Relaxed point defects in HfTa5C5 (C2/m)

Each is one defect in a periodic cell, named by the atoms that it adds and removes. Nearby atoms may have rearranged, and its site needn't be the most stable one. Unless it was free, the lattice is the bulk crystal's, which may come from another functional.

P in place of one Hf atom (C30Hf5PTa30), relaxed in r2SCAN:
66
Lattice="-2.9816 6.7561 -5.9516 -5.9633 0 -11.9032 -9.9573 0 0.0084" pbc="T T T"
C -12.921 4.503 -15.84
Ta -14.934 4.502 -14.88
Ta -9.972 6.754 -14.9
C -16.92 4.494 -13.908
Ta -11.984 4.496 -13.877
Ta -7.004 6.752 -13.89
C -8.897 2.242 -12.895
Ta -13.869 2.278 -12.872
C -13.89 4.504 -12.896
Ta -8.913 4.498 -12.877
Ta -13.895 6.748 -12.879
C -8.908 6.754 -12.913
C -10.936 0.003 -11.9
C -15.896 2.092 -11.884
Hf -10.93 2.254 -11.898
Hf -15.92 4.487 -11.899
C -10.936 4.504 -11.903
C -15.932 6.74 -11.921
P -15.582 0.242 -11.785
Ta -12.924 0 -10.881
C -7.998 0.004 -10.89
Ta -8 2.234 -10.907
C -12.97 2.265 -10.895
Ta -12.961 4.51 -10.926
C -7.991 4.494 -10.906
Ta -7.993 6.745 -10.933
C -5.027 0.017 -10.028
Ta -9.931 0 -9.908
Ta -14.861 2.298 -9.891
C -9.943 2.256 -9.883
Ta -9.891 4.513 -9.925
C -4.964 4.511 -9.894
Ta -14.895 6.75 -9.95
Ta -11.932 2.253 -8.92
Ta -6.956 4.512 -8.921
C -8.961 0.003 -7.959
C -8.963 4.516 -7.952
C -13.933 2.252 -7.949
Ta -9.001 2.264 -7.915
Ta -4.007 4.537 -7.908
C -10.906 2.247 -6.943
Ta -5.934 2.256 -6.922
Ta -10.933 4.495 -6.902
C -5.911 4.516 -6.939
Ta -5.897 6.755 -6.895
Hf -7.958 0 -5.953
Hf -2.985 2.234 -5.956
C -7.957 2.254 -5.95
Hf -7.953 4.508 -5.947
C -12.928 4.552 -5.935
C -10 -0.001 -4.959
Ta -9.984 2.247 -4.98
C -5.018 2.25 -4.956
Ta -4.978 4.529 -4.977
C -10.003 4.499 -4.95
Ta -6.913 2.248 -3.982
C -1.991 2.236 -3.95
Ta -11.911 4.467 -3.982
C -6.976 0.003 -3.924
Ta -8.996 0 -2.978
Ta -3.989 2.237 -2.976
C -10.934 0.009 -1.99
Ta -1.054 2.226 -2.001
C -5.971 2.251 -2.007
Ta -6.038 0.012 -1.949
C -8.028 0.012 -0.91

P in place of one Ta atom (C30Hf6PTa29), relaxed in r2SCAN:
66
Lattice="-2.9816 6.7561 -5.9516 -5.9633 0 -11.9032 -9.9573 0 0.0084" pbc="T T T"
C -12.926 4.517 -15.847
Ta -14.93 4.496 -14.864
C -16.923 4.507 -13.9
Ta -12.033 4.56 -13.859
Ta -13.909 2.246 -12.876
C -8.921 2.266 -12.914
C -13.89 4.497 -12.882
Ta -8.905 4.516 -12.859
C -5.976 2.236 -11.876
Hf -10.955 2.265 -11.909
C -10.939 4.519 -11.923
Hf -5.964 4.482 -11.887
C -8.048 0.002 -10.992
Ta -8.018 2.216 -10.986
Ta -12.93 0.002 -10.934
C -12.974 2.259 -10.902
Ta -12.961 4.503 -10.911
C -8.004 4.489 -10.905
Ta -9.87 0.002 -9.931
C -4.943 0.002 -9.851
C -9.944 2.243 -9.895
Ta -14.849 2.253 -9.922
Ta -9.913 4.497 -9.933
C -4.971 4.491 -9.89
Ta -11.949 2.264 -8.913
Ta -6.975 4.454 -8.93
P -6.44 0.006 -8.746
C -8.972 4.492 -7.967
Ta -13.826 0.002 -7.889
C -9.027 0.002 -7.938
Ta -9.052 2.201 -7.908
C -13.94 2.253 -7.948
Ta -4.017 4.519 -7.932
C -5.939 4.494 -6.963
Ta -10.973 0.002 -6.882
C -5.871 0.002 -6.945
Ta -5.924 2.243 -6.909
C -10.908 2.264 -6.93
Ta -10.928 4.515 -6.925
C -7.958 2.241 -5.971
Hf -7.973 4.495 -5.958
Hf -7.986 0.002 -5.936
C -2.976 0.002 -5.913
Hf -2.982 2.279 -5.936
C -2.994 4.524 -5.924
Ta -4.982 0.002 -4.958
Ta -9.98 2.258 -4.96
C -5.022 2.271 -4.953
C -9.993 4.501 -4.95
Ta -5.037 4.545 -5.034
C -10.003 0.002 -4.935
Ta -11.895 0.002 -3.961
Ta -6.931 2.263 -3.981
Ta -11.867 4.507 -3.971
C -6.959 0.002 -3.948
C -1.99 2.269 -3.938
Ta -8.951 0.002 -2.963
Ta -3.993 2.307 -2.978
C -10.96 0.002 -2
Ta -6.026 0.002 -1.985
Ta -1.035 2.241 -1.98
C -5.99 2.268 -2.016
Ta -3.015 0.002 -1.051
C -7.923 0.002 -0.986
C -4.996 0.002 -0.006
Hf -0.026 0.002 -0.016

P in place of one C atom (C29Hf6PTa30), relaxed in r2SCAN:
66
Lattice="-2.9816 6.7561 -5.9516 -5.9633 0 -11.9032 -9.9573 0 0.0084" pbc="T T T"
C -12.929 4.508 -15.839
Ta -14.927 4.499 -14.87
Ta -6.995 2.246 -13.878
C -16.916 4.49 -13.905
Ta -11.991 4.502 -13.87
C -8.91 2.21 -12.898
Ta -13.903 2.254 -12.87
C -13.88 4.499 -12.885
Ta -8.914 4.366 -12.847
Hf -10.951 2.246 -11.894
C -5.963 2.251 -11.902
Hf -15.916 4.504 -11.895
C -10.937 4.502 -11.9
Ta -12.956 0.002 -10.941
C -8.023 0.002 -10.943
Ta -7.977 2.249 -10.914
C -12.978 2.256 -10.906
Ta -12.965 4.496 -10.916
C -7.994 4.485 -10.887
Ta -9.93 0.002 -9.925
C -4.967 0.002 -9.895
Ta -14.87 2.251 -9.925
C -9.948 2.253 -9.888
Ta -9.906 4.495 -9.921
C -4.965 4.502 -9.889
Ta -7.05 0.002 -9.056
Ta -11.945 2.261 -8.919
Ta -6.968 4.513 -8.936
Ta -13.714 0.002 -8.035
C -8.953 0.002 -7.963
C -13.934 2.27 -7.953
C -8.959 4.501 -7.952
Ta -9.009 2.258 -7.918
Ta -4.014 4.515 -7.926
P -5.85 0.002 -6.972
Ta -10.918 0.002 -6.924
C -10.899 2.261 -6.934
Ta -5.932 2.394 -6.895
Ta -10.921 4.507 -6.919
C -5.929 4.55 -6.946
C -2.981 4.509 -5.95
C -12.918 0.002 -5.937
Hf -8.046 0.002 -5.894
Hf -12.935 2.256 -5.943
C -7.956 2.259 -5.948
Hf -7.969 4.514 -5.943
Ta -9.983 2.264 -4.964
C -9.996 4.504 -4.955
Ta -4.995 4.511 -4.962
C -10.004 0.002 -4.931
C -5.012 2.275 -4.936
Ta -4.915 0.002 -4.775
Ta -11.893 0.002 -3.975
Ta -6.924 2.265 -3.969
Ta -11.889 4.509 -3.973
C -6.968 0.002 -3.928
C -1.983 2.258 -3.937
Ta -8.954 0.002 -2.954
Ta -3.986 2.247 -2.984
C -10.951 0.002 -2.005
Ta -6.018 0.002 -1.963
C -5.978 2.26 -2
C -7.928 0.002 -0.996
Ta -2.957 0.002 -0.974
Hf -9.948 0.002 -0.005
C -4.984 0.002 0
